Relaxed structures: Nb15Co

A uniaxial stress strained Nb15Co along [010]. Positive strain is tensile. Indices refer to the conventional cell of the ordered crystal (Cmmm). On the cubic axes of the simpler crystal in which Nb and Co aren't told apart, [010] is of the type <110>. The atoms and the rest of the lattice relaxed, so that the only stress is the imposed one.

Nb15Co (Cmmm), relaxed in r2SCAN:
{"group": "Cmmm", "cell": {"a": 6.521, "b": 9.367, "c": 9.15}, "sites": [["Co", "2d", 0, 0, 0.5], ["Nb", "2a", 0, 0, 0], ["Nb", "2b", 0, 0.5, 0], ["Nb", "2c", 0, 0.5, 0.5], ["Nb", "4e", 0.25, 0.25, 0], ["Nb", "4f", 0.25, 0.25, 0.5], ["Nb", "8n", 0, 0.2489, 0.2528], ["Nb", "8o", 0.2477, 0, 0.2596]]}

Nb15Co (Cmmm), -1.6% uniaxial strain along [010], relaxed in r2SCAN:
{"group": "Cmmm", "cell": {"a": 6.532, "b": 9.217, "c": 9.27}, "sites": [["Co", "2d", 0, 0, 0.5], ["Nb", "2a", 0, 0, 0], ["Nb", "2b", 0, 0.5, 0], ["Nb", "2c", 0, 0.5, 0.5], ["Nb", "4e", 0.25, 0.25, 0], ["Nb", "4f", 0.25, 0.25, 0.5], ["Nb", "8n", 0, 0.249, 0.2526], ["Nb", "8o", 0.2479, 0, 0.2597]]}

Nb15Co (Cmmm), -1.6% uniaxial strain along [010], relaxed in PBEsol:
{"group": "Cmmm", "cell": {"a": 6.486, "b": 9.098, "c": 9.197}, "sites": [["Co", "2d", 0, 0, 0.5], ["Nb", "2a", 0, 0, 0], ["Nb", "2b", 0, 0.5, 0], ["Nb", "2c", 0, 0.5, 0.5], ["Nb", "4e", 0.25, 0.25, 0], ["Nb", "4f", 0.25, 0.25, 0.5], ["Nb", "8n", 0, 0.2489, 0.2529], ["Nb", "8o", 0.248, 0, 0.2588]]}

Nb15Co (Cmmm), -0.8% uniaxial strain along [010], relaxed in r2SCAN:
{"group": "Cmmm", "cell": {"a": 6.527, "b": 9.292, "c": 9.206}, "sites": [["Co", "2d", 0, 0, 0.5], ["Nb", "2a", 0, 0, 0], ["Nb", "2b", 0, 0.5, 0], ["Nb", "2c", 0, 0.5, 0.5], ["Nb", "4e", 0.25, 0.25, 0], ["Nb", "4f", 0.25, 0.25, 0.5], ["Nb", "8n", 0, 0.2489, 0.2527], ["Nb", "8o", 0.2478, 0, 0.2597]]}

Nb15Co (Cmmm), -0.8% uniaxial strain along [010], relaxed in PBEsol:
{"group": "Cmmm", "cell": {"a": 6.476, "b": 9.172, "c": 9.146}, "sites": [["Co", "2d", 0, 0, 0.5], ["Nb", "2a", 0, 0, 0], ["Nb", "2b", 0, 0.5, 0], ["Nb", "2c", 0, 0.5, 0.5], ["Nb", "4e", 0.25, 0.25, 0], ["Nb", "4f", 0.25, 0.25, 0.5], ["Nb", "8n", 0, 0.2488, 0.2529], ["Nb", "8o", 0.248, 0, 0.2588]]}

Nb15Co (Cmmm), +0.8% uniaxial strain along [010], relaxed in r2SCAN:
{"group": "Cmmm", "cell": {"a": 6.514, "b": 9.442, "c": 9.101}, "sites": [["Co", "2d", 0, 0, 0.5], ["Nb", "2a", 0, 0, 0], ["Nb", "2b", 0, 0.5, 0], ["Nb", "2c", 0, 0.5, 0.5], ["Nb", "4e", 0.25, 0.25, 0], ["Nb", "4f", 0.25, 0.25, 0.5], ["Nb", "8n", 0, 0.249, 0.2528], ["Nb", "8o", 0.2475, 0, 0.2596]]}

Nb15Co (Cmmm), +0.8% uniaxial strain along [010], relaxed in PBEsol:
{"group": "Cmmm", "cell": {"a": 6.459, "b": 9.32, "c": 9.053}, "sites": [["Co", "2d", 0, 0, 0.5], ["Nb", "2a", 0, 0, 0], ["Nb", "2b", 0, 0.5, 0], ["Nb", "2c", 0, 0.5, 0.5], ["Nb", "4e", 0.25, 0.25, 0], ["Nb", "4f", 0.25, 0.25, 0.5], ["Nb", "8n", 0, 0.2488, 0.2529], ["Nb", "8o", 0.2479, 0, 0.2587]]}

Nb15Co (Cmmm), +1.6% uniaxial strain along [010], relaxed in r2SCAN:
{"group": "Cmmm", "cell": {"a": 6.507, "b": 9.517, "c": 9.057}, "sites": [["Co", "2d", 0, 0, 0.5], ["Nb", "2a", 0, 0, 0], ["Nb", "2b", 0, 0.5, 0], ["Nb", "2c", 0, 0.5, 0.5], ["Nb", "4e", 0.25, 0.25, 0], ["Nb", "4f", 0.25, 0.25, 0.5], ["Nb", "8n", 0, 0.2491, 0.2529], ["Nb", "8o", 0.2474, 0, 0.2596]]}

Nb15Co (Cmmm), +1.6% uniaxial strain along [010], relaxed in PBEsol:
{"group": "Cmmm", "cell": {"a": 6.452, "b": 9.394, "c": 9.01}, "sites": [["Co", "2d", 0, 0, 0.5], ["Nb", "2a", 0, 0, 0], ["Nb", "2b", 0, 0.5, 0], ["Nb", "2c", 0, 0.5, 0.5], ["Nb", "4e", 0.25, 0.25, 0], ["Nb", "4f", 0.25, 0.25, 0.5], ["Nb", "8n", 0, 0.2489, 0.2528], ["Nb", "8o", 0.2478, 0, 0.2587]]}

Nb15Co (Cmmm), +1.6% uniaxial strain along [010], other dimensions held, relaxed in r2SCAN:
{"group": "Cmmm", "cell": {"a": 6.521, "b": 9.517, "c": 9.15}, "sites": [["Co", "2d", 0, 0, 0.5], ["Nb", "2a", 0, 0, 0], ["Nb", "2b", 0, 0.5, 0], ["Nb", "2c", 0, 0.5, 0.5], ["Nb", "4e", 0.25, 0.25, 0], ["Nb", "4f", 0.25, 0.25, 0.5], ["Nb", "8n", 0, 0.2493, 0.2528], ["Nb", "8o", 0.2475, 0, 0.2598]]}

Nb15Co (Cmmm), +1.6% uniaxial strain along [010], other dimensions held, relaxed in PBEsol:
{"group": "Cmmm", "cell": {"a": 6.467, "b": 9.394, "c": 9.098}, "sites": [["Co", "2d", 0, 0, 0.5], ["Nb", "2a", 0, 0, 0], ["Nb", "2b", 0, 0.5, 0], ["Nb", "2c", 0, 0.5, 0.5], ["Nb", "4e", 0.25, 0.25, 0], ["Nb", "4f", 0.25, 0.25, 0.5], ["Nb", "8n", 0, 0.249, 0.2528], ["Nb", "8o", 0.2479, 0, 0.2588]]}
